Relaxed surfaces of Ta24Se49Li5 (P3m1)

Miller indices refer to the conventional cell with roughly a = 6.9 Å, c = 40.9 Å. A slab's termination, or an adsorbate's site, needn't be the most stable one. Unless it was free, the lattice is the bulk crystal's, which may come from another functional.

A (0001) slab (5 Li, 49 Se and 24 Ta atoms), relaxed in r2SCAN+rVV10 with the first 57 atoms held:
78
Lattice="6.9281 0 0 -3.4641 6 0 0 0 53.5692" pbc="T T F"
Li 3.464 2 12.515
Se 0 0 14.091
Se -1.706 3.015 14.22
Se 1.706 3.015 14.22
Se 0 5.97 14.22
Ta 0 1.874 15.842
Ta 3.464 2 15.841
Ta -1.841 5.063 15.842
Ta 1.841 5.063 15.842
Se -1.707 3.015 17.466
Se 1.707 3.015 17.466
Se 0 5.971 17.466
Se 0 0 17.594
Li 3.464 2 19.158
Se 0 4 20.719
Se 1.706 0.985 20.847
Se 5.222 0.985 20.847
Se 3.464 4.03 20.847
Ta 3.464 2 22.469
Ta 0 2.125 22.469
Ta -1.624 4.938 22.469
Ta 1.624 4.938 22.469
Se 1.706 0.985 24.092
Se 5.222 0.985 24.092
Se 3.464 4.03 24.092
Se 0 4 24.22
Li 3.464 2 25.781
Se 0 0 27.343
Se -1.706 3.015 27.47
Se 1.706 3.015 27.47
Se 0 5.97 27.47
Ta 0 1.875 29.093
Ta 3.464 2 29.093
Ta -1.84 5.062 29.093
Ta 1.84 5.062 29.093
Se -1.706 3.015 30.716
Se 1.706 3.015 30.716
Se 0 5.97 30.716
Se 0 0 30.843
Li 3.464 2 32.402
Se 0 4 33.963
Se 1.706 0.985 34.092
Se 5.222 0.985 34.092
Se 3.464 4.03 34.092
Ta 3.464 2 35.714
Ta 0 2.126 35.713
Ta -1.623 4.937 35.713
Ta 1.623 4.937 35.713
Se 1.703 0.984 37.338
Se 5.225 0.984 37.338
Se 3.464 4.033 37.338
Se 0 4 37.464
Li 3.464 2 38.979
Se 3.464 0.007 40.684
Se 1.738 2.997 40.684
Se 5.19 2.997 40.684
Se 0 0 40.845
Se 0 4 7.461
Se 1.715 0.99 7.567
Se 5.213 0.99 7.567
Se 3.464 4.02 7.567
Ta 3.464 2 9.173
Ta 0 2.103 9.192
Ta -1.643 4.948 9.192
Ta 1.643 4.948 9.192
Se 1.712 0.988 10.821
Se 5.216 0.988 10.821
Se 3.464 4.023 10.821
Se 0 4 10.929
Ta 3.464 2 42.39
Ta 0 2.137 42.366
Ta -1.614 4.932 42.366
Ta 1.614 4.932 42.366
Se 0 0 43.875
Se 3.464 0.015 44.063
Se 1.745 2.992 44.063
Se 5.183 2.992 44.063
Se 0 0 46.123

A (0001) slab (5 Li, 49 Se and 24 Ta atoms), relaxed in r2SCAN+rVV10 with the first 57 atoms held:
78
Lattice="6.9281 0 0 -3.4641 6 0 0 0 54.4708" pbc="T T F"
Se 0 0 12.885
Se 0 4 15.492
Se 1.713 0.989 15.623
Se 5.215 0.989 15.623
Se 3.464 4.022 15.623
Ta 3.464 2 17.21
Ta 0 2.109 17.236
Ta -1.638 4.946 17.236
Ta 1.638 4.946 17.236
Se 1.711 0.988 18.87
Se 5.217 0.988 18.87
Se 3.464 4.024 18.87
Se 0 4 18.978
Li 3.464 2 20.557
Se 0 0 22.133
Se -1.706 3.015 22.262
Se 1.706 3.015 22.262
Se 0 5.97 22.262
Ta 0 1.874 23.884
Ta 3.464 2 23.883
Ta -1.841 5.063 23.884
Ta 1.841 5.063 23.884
Se -1.707 3.015 25.507
Se 1.707 3.015 25.507
Se 0 5.971 25.507
Se 0 0 25.635
Li 3.464 2 27.199
Se 0 4 28.761
Se 1.706 0.985 28.888
Se 5.222 0.985 28.888
Se 3.464 4.03 28.888
Ta 3.464 2 30.511
Ta 0 2.125 30.511
Ta -1.624 4.938 30.511
Ta 1.624 4.938 30.511
Se 1.706 0.985 32.134
Se 5.222 0.985 32.134
Se 3.464 4.03 32.134
Se 0 4 32.261
Li 3.464 2 33.823
Se 0 0 35.385
Se -1.706 3.015 35.512
Se 1.706 3.015 35.512
Se 0 5.97 35.512
Ta 0 1.875 37.135
Ta 3.464 2 37.135
Ta -1.84 5.062 37.135
Ta 1.84 5.062 37.135
Se -1.706 3.015 38.758
Se 1.706 3.015 38.758
Se 0 5.97 38.758
Se 0 0 38.885
Li 3.464 2 40.443
Se 0 4 42.005
Se 1.706 0.985 42.134
Se 5.222 0.985 42.134
Se 3.464 4.03 42.134
Se 3.464 0.032 7.456
Se 1.76 2.984 7.456
Se 5.169 2.984 7.456
Se 0 0 7.642
Ta 0 2.16 9.135
Ta -1.594 4.92 9.135
Ta 1.594 4.92 9.135
Ta 3.464 2 9.168
Se 0 0 10.619
Se 3.464 0.014 10.847
Se 1.744 2.993 10.847
Se 5.184 2.993 10.847
Ta 3.464 2 43.739
Ta 0 2.128 43.747
Ta -1.621 4.936 43.747
Ta 1.621 4.936 43.747
Se 1.703 0.983 45.384
Se 5.225 0.983 45.384
Se 3.464 4.034 45.384
Se 0 4 45.507
Li 3.464 2 46.781
